Relaxed point defects in Ir3Si5 (P21/c)

Each is one defect in a periodic cell, named by the atoms that it adds and removes. Nearby atoms may have rearranged, and its site needn't be the most stable one. Unless it was free, the lattice is the bulk crystal's, which may come from another functional.

One interstitial Br atom (BrIr48Si80, charge -1), loosely relaxed in r2SCAN:
129
Lattice="-5.1598 0 10.3474 -12.8536 0 0.0011 0 -14.2235 0" pbc="T T T"
Ir -1.676 -9.402 0.027
Br -11.143 -10.078 0.135
Ir -7.68 -9.631 0.077
Si -10.625 -0.948 0.09
Si -4.222 -0.889 0.079
Si -7.287 -4.965 0.737
Si -0.844 -4.827 0.719
Si -8.502 -7.458 0.781
Si -2.073 -7.19 0.825
Si -6.59 -11.999 0.87
Si -12.965 -12.119 0.956
Ir -4.252 -12.809 1.117
Ir -4.158 -8.398 1.108
Si -7.865 -1.613 1.125
Si -1.456 -1.607 1.124
Ir -10.629 -12.958 1.15
Ir -10.699 -8.117 1.355
Ir -12.033 -2.375 1.392
Ir -5.588 -2.361 1.388
Si -3.222 -10.628 1.48
Si -9.392 -10.8 1.666
Si -5.174 -6.287 1.735
Si -6.41 -8.652 1.821
Si -12.995 -8.56 1.802
Si -11.66 -6.132 1.796
Si -10.292 -3.958 2.003
Si -3.884 -3.985 2.018
Si -12.244 -0.193 2.13
Si -5.823 -0.16 2.106
Ir -1.685 -13.613 2.327
Ir -8.09 -13.607 2.35
Ir -8.001 -3.597 2.524
Ir -1.602 -3.566 2.539
Ir -13.857 -10.688 2.618
Ir -7.339 -10.713 2.752
Ir -7.315 -6.503 2.848
Ir -13.816 -6.42 2.883
Si -5.072 -11.143 3.142
Si -3.206 -7.26 3.093
Si -11.548 -11.048 3.204
Si -9.597 -7.22 3.157
Si -3.835 -13.456 3.415
Si -8.973 -1.555 3.395
Si -2.565 -1.549 3.391
Si -10.26 -13.441 3.462
Si -12.258 -3.523 3.705
Si -5.81 -3.535 3.687
Ir -3.396 -9.476 3.8
Ir -9.804 -9.467 3.862
Si -13.982 -8.696 4.049
Si -7.534 -8.706 4.073
Ir -4.763 -5.694 4.056
Ir -11.21 -5.642 4.099
Ir -11.247 -1.354 4.106
Ir -4.835 -1.341 4.089
Si -8.859 -4.96 4.247
Si -2.429 -4.953 4.275
Si -14.592 -12.007 4.424
Si -13.387 -0.176 4.364
Si -6.957 -0.153 4.376
Si -8.184 -11.993 4.503
Si -11.205 -7.983 5.108
Si -4.778 -8.002 5.104
Ir -13.928 -2.355 5.114
Ir -7.478 -2.344 5.105
Ir -10.535 -11.921 5.228
Ir -4.098 -11.948 5.161
Si -13.231 -6.214 5.308
Si -6.793 -6.202 5.274
Si -4.625 -14.11 5.943
Si -9.831 -2.263 5.883
Si -3.422 -2.256 5.873
Si -11.038 -14.112 5.951
Si -15.549 -9.224 6.089
Si -9.16 -9.226 6.14
Ir -13.172 -12.943 6.204
Ir -6.757 -12.919 6.25
Ir -13.24 -8.517 6.32
Ir -6.814 -8.502 6.337
Si -10.48 -5.492 6.341
Si -4.031 -5.492 6.318
Si -5.786 -10.724 6.532
Si -12.213 -10.726 6.63
Ir -14.608 -4.764 6.593
Ir -8.181 -4.733 6.559
Si -15.437 -12.777 6.877
Si -9.037 -12.706 6.95
Si -14.168 -0.844 6.881
Si -7.748 -0.827 6.876
Si -12.889 -3.139 7.188
Si -6.452 -3.128 7.179
Si -14.836 -6.97 7.349
Si -8.434 -6.915 7.28
Ir -10.679 -7.727 7.541
Ir -16.372 -10.756 7.595
Ir -4.296 -7.724 7.575
Ir -10.589 -3.529 7.715
Ir -4.166 -3.526 7.698
Ir -10.005 -10.663 7.795
Ir -16.33 -0.673 7.984
Ir -9.887 -0.656 7.987
Si -12.178 -14.119 8.192
Si -5.761 -14.078 8.212
Si -7.747 -10.256 8.304
Si -14.069 -10.244 8.302
Si -6.548 -7.796 8.63
Si -11.578 -5.573 8.596
Si -5.132 -5.545 8.594
Si -12.817 -8.013 8.696
Ir -12.419 -11.937 8.868
Si -14.798 -3.631 8.875
Si -8.408 -3.556 8.868
Ir -5.982 -11.857 8.96
Si -4.976 -9.556 8.985
Si -16.52 -12.736 9.169
Si -10.154 -12.65 9.196
Ir -13.754 -1.448 9.192
Ir -7.34 -1.404 9.195
Ir -13.826 -5.851 9.296
Ir -7.426 -5.729 9.297
Si -11.423 -2.166 9.429
Si -5.005 -2.154 9.418
Si -10.627 -9.347 9.637
Si -9.555 -6.948 9.58
Si -16.006 -6.939 9.662
Si -13.771 -13.369 10.219
Si -7.362 -13.336 10.252
Ir -10.077 -4.765 10.299
Ir -16.508 -4.713 10.29

One interstitial Br atom (BrIr48Si80, charge +1), relaxed in r2SCAN:
129
Lattice="-5.1598 0 10.3474 -12.8536 0 0.0011 0 -14.2235 0" pbc="T T T"
Ir -8.044 -9.506 0.058
Ir -1.592 -9.397 0.072
Si -10.622 -0.921 0.099
Si -4.221 -0.909 0.129
Si -7.272 -4.875 0.718
Si -0.853 -4.851 0.724
Si -8.513 -7.278 0.789
Si -2.082 -7.226 0.818
Ir -10.604 -12.774 1.04
Si -13.037 -12.064 0.996
Si -6.571 -12.103 0.973
Ir -10.634 -8.506 1.017
Ir -4.225 -8.428 1.094
Si -7.878 -1.631 1.14
Ir -4.252 -12.833 1.184
Si -1.45 -1.592 1.155
Ir -5.604 -2.378 1.408
Ir -12.023 -2.335 1.395
Si -3.271 -10.63 1.491
Si -11.644 -6.333 1.703
Si -5.201 -6.294 1.722
Si -6.492 -8.682 1.786
Si -12.918 -8.669 1.865
Si -9.658 -10.68 1.955
Si -10.324 -3.993 2.021
Si -3.882 -3.986 2.02
Si -5.809 -0.19 2.149
Si -12.219 -0.113 2.137
Ir -8.079 -13.617 2.337
Ir -1.7 -13.606 2.387
Ir -8.023 -3.598 2.539
Ir -1.59 -3.562 2.537
Ir -14.083 -10.728 2.62
Ir -7.41 -10.72 2.691
Ir -7.354 -6.5 2.813
Ir -13.806 -6.427 2.822
Si -9.662 -7.295 3.037
Si -3.223 -7.262 3.072
Si -5.127 -11.09 3.231
Si -10.209 -13.44 3.441
Si -8.987 -1.561 3.404
Si -2.553 -1.54 3.419
Si -3.847 -13.413 3.505
Br -11.799 -10.862 3.739
Si -12.243 -3.523 3.687
Si -5.826 -3.523 3.703
Ir -3.48 -9.437 3.842
Ir -9.728 -9.368 3.995
Si -14.01 -8.679 4.026
Ir -11.218 -5.717 4.025
Ir -4.791 -5.693 4.038
Si -7.513 -8.676 4.093
Ir -11.258 -1.334 4.106
Ir -4.83 -1.329 4.125
Si -8.878 -4.995 4.228
Si -2.451 -4.949 4.241
Si -6.962 -0.154 4.408
Si -13.378 -0.142 4.426
Si -14.651 -12.027 4.501
Si -8.092 -12.016 4.531
Si -4.828 -7.972 5.102
Ir -13.908 -2.351 5.123
Ir -7.493 -2.332 5.125
Si -11.2 -7.917 5.181
Ir -10.32 -12.052 5.342
Ir -4.11 -11.879 5.306
Si -13.265 -6.234 5.252
Si -6.822 -6.206 5.27
Si -3.408 -2.264 5.887
Si -9.848 -2.243 5.888
Si -11.048 -14.128 5.996
Si -4.626 -14.107 5.986
Si -15.637 -9.249 6.125
Si -9.123 -9.236 6.247
Ir -13.219 -12.923 6.319
Ir -6.71 -12.917 6.299
Ir -13.263 -8.558 6.343
Si -10.489 -5.484 6.305
Si -4.049 -5.504 6.307
Ir -6.817 -8.498 6.372
Ir -8.206 -4.741 6.547
Si -12.102 -10.782 6.645
Ir -14.617 -4.765 6.561
Si -5.797 -10.695 6.701
Si -14.187 -0.845 6.902
Si -7.758 -0.831 6.909
Si -15.476 -12.738 6.973
Si -8.965 -12.721 7.058
Si -12.893 -3.131 7.191
Si -6.467 -3.14 7.182
Si -14.849 -6.954 7.302
Si -8.435 -6.916 7.315
Ir -10.723 -7.724 7.593
Ir -4.287 -7.739 7.558
Ir -10.599 -3.528 7.708
Ir -4.175 -3.539 7.71
Ir -16.399 -10.671 7.916
Ir -10.009 -10.635 7.89
Ir -16.343 -0.673 8.014
Ir -9.897 -0.656 8.046
Si -13.988 -10.251 8.099
Si -12.183 -14.088 8.24
Si -5.801 -14.095 8.246
Si -7.735 -10.238 8.412
Si -6.494 -7.869 8.648
Si -11.583 -5.548 8.588
Si -5.162 -5.55 8.587
Si -12.863 -7.92 8.669
Si -14.83 -3.604 8.867
Si -8.408 -3.572 8.871
Ir -12.393 -11.882 8.998
Ir -5.999 -11.869 9.008
Si -16.67 -12.795 9.189
Ir -13.761 -1.449 9.205
Ir -7.351 -1.412 9.231
Si -10.123 -12.639 9.262
Ir -13.853 -5.803 9.294
Ir -7.438 -5.762 9.299
Si -11.424 -2.162 9.439
Si -5.016 -2.163 9.435
Si -17.388 -9.216 9.586
Si -15.992 -6.948 9.567
Si -9.564 -6.949 9.597
Si -10.796 -9.355 9.675
Si -15.405 -10.632 10.091
Si -13.716 -13.412 10.265
Si -7.37 -13.345 10.305
Ir -16.509 -4.774 10.304
Ir -10.08 -4.762 10.299

One interstitial Br atom (BrIr48Si80, charge +3), relaxed in r2SCAN:
129
Lattice="-5.1598 0 10.3474 -12.8536 0 0.0011 0 -14.2235 0" pbc="T T T"
Ir -8.048 -9.501 0.065
Ir -1.583 -9.425 0.078
Si -10.628 -0.925 0.091
Si -4.225 -0.905 0.121
Si -7.271 -4.869 0.719
Si -0.841 -4.845 0.716
Si -8.511 -7.274 0.794
Si -2.099 -7.228 0.813
Ir -10.608 -12.78 1.041
Si -13.043 -12.079 0.976
Si -6.572 -12.103 0.978
Ir -10.637 -8.513 1.023
Ir -4.218 -8.438 1.102
Si -7.875 -1.632 1.141
Si -1.454 -1.599 1.15
Ir -4.246 -12.824 1.188
Ir -5.601 -2.376 1.407
Ir -12.03 -2.344 1.389
Si -3.249 -10.634 1.502
Si -11.616 -6.315 1.709
Si -5.209 -6.296 1.725
Si -6.492 -8.685 1.79
Si -12.935 -8.613 1.777
Si -9.646 -10.668 1.943
Si -10.311 -3.979 2.017
Si -3.877 -3.988 2.017
Si -5.812 -0.188 2.146
Si -12.219 -0.125 2.129
Ir -8.087 -13.614 2.347
Ir -1.688 -13.589 2.39
Ir -8.015 -3.602 2.544
Ir -1.584 -3.584 2.539
Ir -14.001 -10.666 2.653
Ir -7.416 -10.72 2.698
Ir -13.77 -6.482 2.832
Ir -7.359 -6.516 2.825
Si -9.665 -7.298 3.042
Si -3.226 -7.271 3.068
Si -5.13 -11.115 3.22
Si -10.225 -13.463 3.44
Si -8.983 -1.569 3.405
Si -2.556 -1.554 3.416
Si -3.846 -13.422 3.503
Br -11.79 -10.845 3.644
Si -12.243 -3.536 3.687
Si -5.817 -3.531 3.703
Ir -3.464 -9.458 3.854
Ir -9.724 -9.36 4.013
Ir -11.211 -5.717 4.035
Ir -4.785 -5.713 4.042
Si -7.504 -8.688 4.106
Si -14.069 -8.648 4.074
Ir -11.259 -1.358 4.1
Ir -4.831 -1.33 4.122
Si -8.871 -4.992 4.237
Si -2.447 -4.96 4.244
Si -13.377 -0.156 4.411
Si -6.964 -0.154 4.408
Si -14.666 -12.033 4.503
Si -8.157 -12.016 4.526
Si -4.82 -7.98 5.11
Ir -13.909 -2.353 5.12
Ir -7.487 -2.335 5.125
Si -11.177 -7.9 5.208
Ir -10.453 -12.062 5.34
Ir -4.116 -11.875 5.304
Si -13.247 -6.22 5.268
Si -6.819 -6.207 5.278
Si -9.841 -2.266 5.881
Si -3.41 -2.265 5.884
Si -11.071 -14.175 5.989
Si -4.64 -14.102 5.979
Si -15.632 -9.252 6.142
Ir -13.199 -12.934 6.3
Ir -6.741 -12.907 6.289
Si -9.113 -9.201 6.261
Ir -13.253 -8.546 6.34
Si -10.482 -5.475 6.313
Si -4.045 -5.501 6.311
Ir -6.805 -8.5 6.385
Ir -14.615 -4.764 6.564
Ir -8.199 -4.74 6.559
Si -12.122 -10.763 6.667
Si -5.795 -10.698 6.696
Si -14.186 -0.85 6.901
Si -7.772 -0.826 6.901
Si -15.47 -12.742 6.966
Si -9 -12.699 7.023
Si -12.89 -3.132 7.192
Si -6.463 -3.134 7.183
Si -14.843 -6.948 7.311
Si -8.429 -6.911 7.325
Ir -4.274 -7.756 7.561
Ir -10.721 -7.721 7.608
Ir -10.597 -3.525 7.713
Ir -4.171 -3.536 7.71
Ir -16.394 -10.675 7.916
Ir -10.01 -10.629 7.876
Ir -16.347 -0.665 8.001
Ir -9.909 -0.64 8.024
Si -13.989 -10.233 8.112
Si -5.812 -14.086 8.234
Si -12.194 -14.076 8.252
Si -7.731 -10.242 8.385
Si -11.581 -5.542 8.594
Si -5.156 -5.545 8.588
Si -12.857 -7.91 8.678
Si -6.484 -7.87 8.657
Si -14.828 -3.599 8.871
Si -8.407 -3.568 8.877
Ir -12.393 -11.87 9.005
Ir -6.002 -11.864 9.001
Si -16.673 -12.8 9.187
Ir -13.763 -1.444 9.208
Ir -7.355 -1.405 9.226
Si -10.123 -12.631 9.259
Ir -13.852 -5.8 9.298
Ir -7.43 -5.765 9.302
Si -11.427 -2.161 9.439
Si -5.022 -2.158 9.426
Si -17.376 -9.223 9.578
Si -15.988 -6.947 9.57
Si -9.564 -6.949 9.605
Si -10.795 -9.361 9.68
Si -15.397 -10.644 10.09
Si -13.718 -13.41 10.272
Si -7.376 -13.347 10.297
Ir -16.502 -4.774 10.304
Ir -10.077 -4.763 10.304

One interstitial Br atom (BrIr48Si80, charge +5), loosely relaxed in r2SCAN:
129
Lattice="-5.1598 0 10.3474 -12.8536 0 0.0011 0 -14.2235 0" pbc="T T T"
Ir -8.052 -9.509 0.08
Ir -1.591 -9.424 0.074
Si -10.624 -0.939 0.088
Si -4.223 -0.908 0.121
Si -7.269 -4.862 0.716
Si -0.844 -4.846 0.718
Si -8.498 -7.274 0.804
Si -2.111 -7.222 0.813
Ir -10.615 -12.796 1.04
Si -13.058 -12.086 0.97
Si -6.571 -12.101 0.973
Ir -10.622 -8.517 1.09
Ir -4.223 -8.442 1.092
Si -7.871 -1.634 1.139
Si -1.455 -1.605 1.149
Ir -4.254 -12.818 1.192
Ir -12.026 -2.352 1.389
Ir -5.6 -2.377 1.407
Si -3.256 -10.631 1.492
Si -11.619 -6.309 1.732
Si -5.209 -6.291 1.728
Si -6.484 -8.675 1.796
Si -12.964 -8.599 1.777
Si -9.581 -10.785 1.909
Si -10.302 -3.978 2.01
Si -3.871 -3.983 2.011
Si -5.812 -0.192 2.148
Si -12.228 -0.135 2.118
Ir -8.088 -13.604 2.349
Ir -1.691 -13.588 2.388
Ir -8.013 -3.603 2.544
Ir -1.58 -3.585 2.545
Ir -14.013 -10.659 2.645
Ir -7.406 -10.713 2.712
Ir -13.775 -6.482 2.837
Ir -7.362 -6.523 2.837
Si -9.65 -7.274 3.075
Si -3.233 -7.273 3.069
Si -5.115 -11.126 3.216
Si -10.22 -13.461 3.441
Si -8.98 -1.572 3.407
Si -2.556 -1.559 3.417
Si -3.844 -13.433 3.505
Br -11.789 -10.852 3.615
Si -12.237 -3.53 3.692
Si -5.811 -3.537 3.703
Ir -3.471 -9.459 3.859
Ir -9.78 -9.428 3.924
Ir -11.208 -5.719 4.046
Ir -4.788 -5.72 4.049
Si -7.522 -8.699 4.108
Si -14.081 -8.643 4.079
Ir -11.254 -1.332 4.103
Ir -4.826 -1.335 4.124
Si -2.452 -4.962 4.246
Si -8.868 -4.97 4.252
Si -13.385 -0.154 4.401
Si -6.955 -0.167 4.409
Si -8.131 -12.05 4.514
Si -14.674 -12.025 4.491
Si -4.824 -7.98 5.119
Ir -13.898 -2.345 5.121
Ir -7.483 -2.344 5.124
Si -11.195 -7.91 5.191
Ir -10.472 -11.983 5.335
Ir -4.113 -11.876 5.305
Si -13.252 -6.21 5.274
Si -6.817 -6.199 5.29
Si -9.833 -2.268 5.885
Si -3.403 -2.275 5.885
Si -11.047 -14.15 5.985
Si -4.635 -14.103 5.977
Si -15.639 -9.248 6.146
Si -9.136 -9.188 6.234
Ir -13.173 -12.906 6.275
Ir -6.742 -12.908 6.286
Ir -13.259 -8.544 6.342
Si -10.483 -5.474 6.32
Si -4.047 -5.503 6.319
Ir -6.82 -8.505 6.378
Ir -14.619 -4.758 6.57
Ir -8.199 -4.736 6.569
Si -12.147 -10.723 6.695
Si -5.787 -10.698 6.694
Si -14.171 -0.844 6.896
Si -7.764 -0.835 6.899
Si -15.455 -12.732 6.96
Si -8.992 -12.693 7.023
Si -12.884 -3.133 7.189
Si -6.453 -3.14 7.182
Si -14.849 -6.945 7.315
Si -8.432 -6.908 7.326
Ir -4.278 -7.769 7.586
Ir -10.722 -7.73 7.593
Ir -10.593 -3.52 7.715
Ir -4.164 -3.536 7.72
Ir -16.39 -10.675 7.921
Ir -10.009 -10.634 7.864
Ir -16.331 -0.654 7.992
Ir -9.904 -0.623 8.013
Si -14.002 -10.214 8.131
Si -12.191 -14.067 8.247
Si -5.808 -14.085 8.233
Si -7.72 -10.227 8.354
Si -11.586 -5.537 8.594
Si -5.16 -5.542 8.596
Si -12.857 -7.908 8.682
Si -6.491 -7.864 8.657
Si -14.823 -3.599 8.876
Si -8.405 -3.564 8.882
Ir -12.394 -11.86 9.003
Ir -6.005 -11.861 8.998
Si -16.676 -12.802 9.182
Ir -13.756 -1.435 9.204
Ir -7.354 -1.4 9.226
Si -10.127 -12.64 9.258
Ir -13.857 -5.809 9.304
Ir -7.435 -5.764 9.302
Si -11.423 -2.16 9.438
Si -5.022 -2.153 9.423
Si -17.387 -9.24 9.597
Si -15.983 -6.967 9.593
Si -9.571 -6.948 9.598
Si -10.799 -9.361 9.67
Si -15.411 -10.643 10.089
Si -13.719 -13.412 10.264
Si -7.385 -13.345 10.293
Ir -16.499 -4.793 10.311
Ir -10.079 -4.764 10.304

One interstitial Br atom (BrIr48Si80, atomic moments summing to 0.7 μB), loosely relaxed in r2SCAN:
129
Lattice="-5.1598 0 10.3474 -12.8536 0 0.0011 0 -14.2235 0" pbc="T T T"
Ir -1.669 -9.399 0.029
Br -11.152 -10.112 0.063
Ir -7.792 -9.523 0.091
Si -10.629 -0.952 0.094
Si -4.222 -0.895 0.083
Si -7.269 -4.908 0.724
Si -0.827 -4.835 0.719
Si -8.453 -7.328 0.803
Si -2.075 -7.195 0.818
Si -6.591 -12.055 0.908
Si -12.975 -12.135 0.953
Ir -4.246 -12.82 1.127
Ir -4.175 -8.409 1.094
Si -7.869 -1.611 1.129
Si -1.456 -1.615 1.126
Ir -10.633 -12.957 1.157
Ir -10.6 -8.205 1.311
Ir -12.035 -2.387 1.387
Ir -5.592 -2.366 1.384
Si -3.215 -10.633 1.481
Si -9.453 -10.781 1.733
Si -5.17 -6.287 1.729
Si -12.957 -8.569 1.781
Si -6.42 -8.646 1.82
Si -11.623 -6.202 1.777
Si -10.292 -3.973 2.009
Si -3.878 -3.984 2.015
Si -12.244 -0.203 2.135
Si -5.821 -0.171 2.115
Ir -1.68 -13.615 2.332
Ir -8.093 -13.611 2.362
Ir -8.002 -3.592 2.529
Ir -1.593 -3.579 2.54
Ir -13.84 -10.684 2.615
Ir -7.35 -10.707 2.72
Ir -7.308 -6.486 2.851
Ir -13.787 -6.444 2.863
Si -5.074 -11.145 3.133
Si -3.197 -7.268 3.078
Si -11.559 -11.051 3.231
Si -9.584 -7.241 3.165
Si -3.831 -13.465 3.42
Si -8.975 -1.558 3.403
Si -2.559 -1.559 3.397
Si -10.265 -13.446 3.472
Si -12.249 -3.533 3.702
Si -5.808 -3.539 3.688
Ir -3.391 -9.479 3.795
Ir -9.79 -9.477 3.89
Si -13.972 -8.697 4.041
Ir -4.76 -5.702 4.049
Si -7.521 -8.701 4.074
Ir -11.198 -5.67 4.08
Ir -11.249 -1.356 4.112
Ir -4.832 -1.351 4.092
Si -8.852 -4.958 4.249
Si -2.424 -4.965 4.263
Si -14.6 -11.997 4.423
Si -13.387 -0.172 4.37
Si -6.955 -0.159 4.381
Si -8.186 -11.994 4.495
Si -11.202 -7.988 5.117
Si -4.774 -8.003 5.096
Ir -13.916 -2.353 5.114
Ir -7.476 -2.347 5.111
Ir -10.542 -11.92 5.239
Ir -4.106 -11.949 5.156
Si -13.228 -6.212 5.297
Si -6.786 -6.199 5.282
Si -4.629 -14.114 5.94
Si -9.829 -2.262 5.883
Si -3.412 -2.264 5.874
Si -11.045 -14.111 5.961
Si -15.551 -9.223 6.083
Ir -13.175 -12.933 6.213
Ir -6.762 -12.917 6.246
Si -9.151 -9.223 6.166
Ir -13.239 -8.511 6.32
Ir -6.81 -8.499 6.337
Si -10.478 -5.488 6.333
Si -4.032 -5.489 6.314
Si -5.795 -10.725 6.525
Si -12.204 -10.718 6.637
Ir -14.606 -4.756 6.58
Ir -8.182 -4.734 6.562
Si -15.448 -12.785 6.872
Si -14.166 -0.841 6.883
Si -7.756 -0.827 6.878
Si -9.039 -12.699 6.955
Si -12.885 -3.137 7.187
Si -6.451 -3.13 7.182
Si -14.839 -6.956 7.338
Si -8.438 -6.915 7.284
Ir -10.69 -7.727 7.549
Ir -16.376 -10.762 7.585
Ir -4.292 -7.725 7.565
Ir -10.588 -3.525 7.714
Ir -4.163 -3.529 7.704
Ir -10.018 -10.656 7.812
Ir -16.333 -0.675 7.982
Ir -9.895 -0.645 7.992
Si -12.187 -14.086 8.208
Si -5.768 -14.083 8.206
Si -7.758 -10.266 8.321
Si -14.069 -10.24 8.266
Si -6.549 -7.787 8.628
Si -11.574 -5.562 8.59
Si -5.13 -5.547 8.595
Si -12.838 -7.964 8.676
Ir -12.415 -11.902 8.928
Si -5.007 -9.558 8.947
Si -14.807 -3.61 8.872
Si -8.408 -3.554 8.868
Ir -5.991 -11.866 8.956
Si -16.534 -12.751 9.168
Si -10.147 -12.642 9.208
Ir -13.758 -1.432 9.196
Ir -7.343 -1.404 9.198
Ir -13.828 -5.815 9.292
Ir -7.425 -5.727 9.299
Si -5.01 -2.152 9.415
Si -11.427 -2.15 9.422
Si -10.698 -9.357 9.647
Si -15.987 -6.959 9.639
Si -9.559 -6.949 9.579
Si -13.782 -13.357 10.233
Si -7.365 -13.342 10.253
Ir -10.071 -4.763 10.296
Ir -16.494 -4.746 10.294

One interstitial Br atom (BrIr48Si80, charge +2, atomic moments summing to 0.7 μB), relaxed in r2SCAN:
129
Lattice="-5.1598 0 10.3474 -12.8536 0 0.0011 0 -14.2235 0" pbc="T T T"
Ir -8.046 -9.503 0.062
Ir -1.587 -9.411 0.075
Si -10.624 -0.923 0.096
Si -4.223 -0.907 0.125
Si -7.272 -4.872 0.718
Si -0.849 -4.85 0.72
Si -8.511 -7.275 0.791
Si -2.09 -7.228 0.815
Ir -10.606 -12.777 1.042
Si -13.039 -12.071 0.986
Si -6.572 -12.103 0.975
Ir -10.633 -8.509 1.02
Ir -4.222 -8.434 1.098
Si -7.875 -1.631 1.141
Ir -4.248 -12.828 1.187
Si -1.452 -1.595 1.152
Ir -5.602 -2.378 1.408
Ir -12.025 -2.339 1.394
Si -3.26 -10.632 1.495
Si -11.63 -6.324 1.706
Si -5.205 -6.295 1.723
Si -6.492 -8.684 1.788
Si -12.927 -8.642 1.822
Si -9.654 -10.677 1.949
Si -10.318 -3.986 2.019
Si -3.879 -3.988 2.019
Si -5.81 -0.19 2.148
Si -12.219 -0.118 2.134
Ir -8.083 -13.615 2.341
Ir -1.692 -13.596 2.39
Ir -8.019 -3.6 2.541
Ir -1.586 -3.573 2.539
Ir -14.043 -10.697 2.636
Ir -7.415 -10.721 2.695
Ir -13.788 -6.456 2.827
Ir -7.357 -6.507 2.819
Si -9.663 -7.29 3.037
Si -3.225 -7.267 3.069
Si -5.13 -11.104 3.225
Si -10.216 -13.448 3.441
Si -8.985 -1.564 3.405
Si -2.553 -1.546 3.418
Si -3.846 -13.418 3.504
Br -11.801 -10.85 3.704
Si -12.242 -3.527 3.688
Si -5.822 -3.527 3.703
Ir -3.473 -9.449 3.848
Ir -9.734 -9.36 3.992
Ir -11.214 -5.715 4.031
Ir -4.788 -5.703 4.039
Si -14.043 -8.662 4.05
Si -7.513 -8.682 4.097
Ir -11.258 -1.344 4.103
Ir -4.829 -1.33 4.123
Si -8.874 -4.991 4.233
Si -2.449 -4.955 4.242
Si -6.962 -0.155 4.408
Si -13.377 -0.148 4.42
Si -14.661 -12.031 4.504
Si -8.119 -12.018 4.53
Si -4.825 -7.977 5.106
Ir -13.907 -2.352 5.122
Ir -7.49 -2.334 5.125
Si -11.189 -7.906 5.194
Ir -10.375 -12.057 5.344
Ir -4.114 -11.877 5.305
Si -13.256 -6.225 5.26
Si -6.821 -6.207 5.274
Si -9.845 -2.252 5.885
Si -3.408 -2.266 5.886
Si -11.06 -14.149 5.992
Si -4.631 -14.106 5.983
Si -15.635 -9.251 6.133
Si -9.122 -9.223 6.247
Ir -13.211 -12.927 6.312
Ir -6.721 -12.913 6.296
Ir -13.258 -8.551 6.341
Si -10.485 -5.479 6.309
Si -4.048 -5.502 6.308
Ir -6.813 -8.5 6.375
Ir -14.616 -4.764 6.562
Ir -8.202 -4.741 6.554
Si -12.11 -10.774 6.655
Si -5.797 -10.696 6.699
Si -14.187 -0.847 6.902
Si -7.764 -0.83 6.905
Si -15.475 -12.741 6.971
Si -8.977 -12.711 7.045
Si -12.891 -3.131 7.191
Si -6.465 -3.138 7.182
Si -14.846 -6.951 7.306
Si -8.433 -6.916 7.319
Ir -10.722 -7.724 7.6
Ir -4.281 -7.748 7.558
Ir -10.597 -3.526 7.711
Ir -4.173 -3.538 7.71
Ir -16.397 -10.672 7.916
Ir -10.009 -10.632 7.883
Ir -16.345 -0.67 8.009
Ir -9.903 -0.648 8.035
Si -13.988 -10.244 8.103
Si -12.188 -14.082 8.246
Si -5.806 -14.091 8.242
Si -7.734 -10.241 8.4
Si -11.582 -5.545 8.591
Si -5.16 -5.548 8.587
Si -12.861 -7.916 8.673
Si -6.489 -7.871 8.651
Si -14.83 -3.601 8.868
Si -8.406 -3.57 8.875
Ir -12.394 -11.876 9.001
Ir -6.001 -11.866 9.004
Si -16.671 -12.797 9.189
Ir -13.762 -1.446 9.207
Ir -7.353 -1.408 9.228
Si -10.124 -12.635 9.262
Ir -13.853 -5.801 9.296
Ir -7.435 -5.765 9.3
Si -11.424 -2.162 9.439
Si -5.019 -2.162 9.432
Si -17.382 -9.219 9.583
Si -15.992 -6.947 9.568
Si -9.564 -6.95 9.6
Si -10.796 -9.357 9.677
Si -15.399 -10.638 10.089
Si -13.717 -13.411 10.269
Si -7.372 -13.347 10.302
Ir -16.507 -4.773 10.304
Ir -10.079 -4.763 10.301
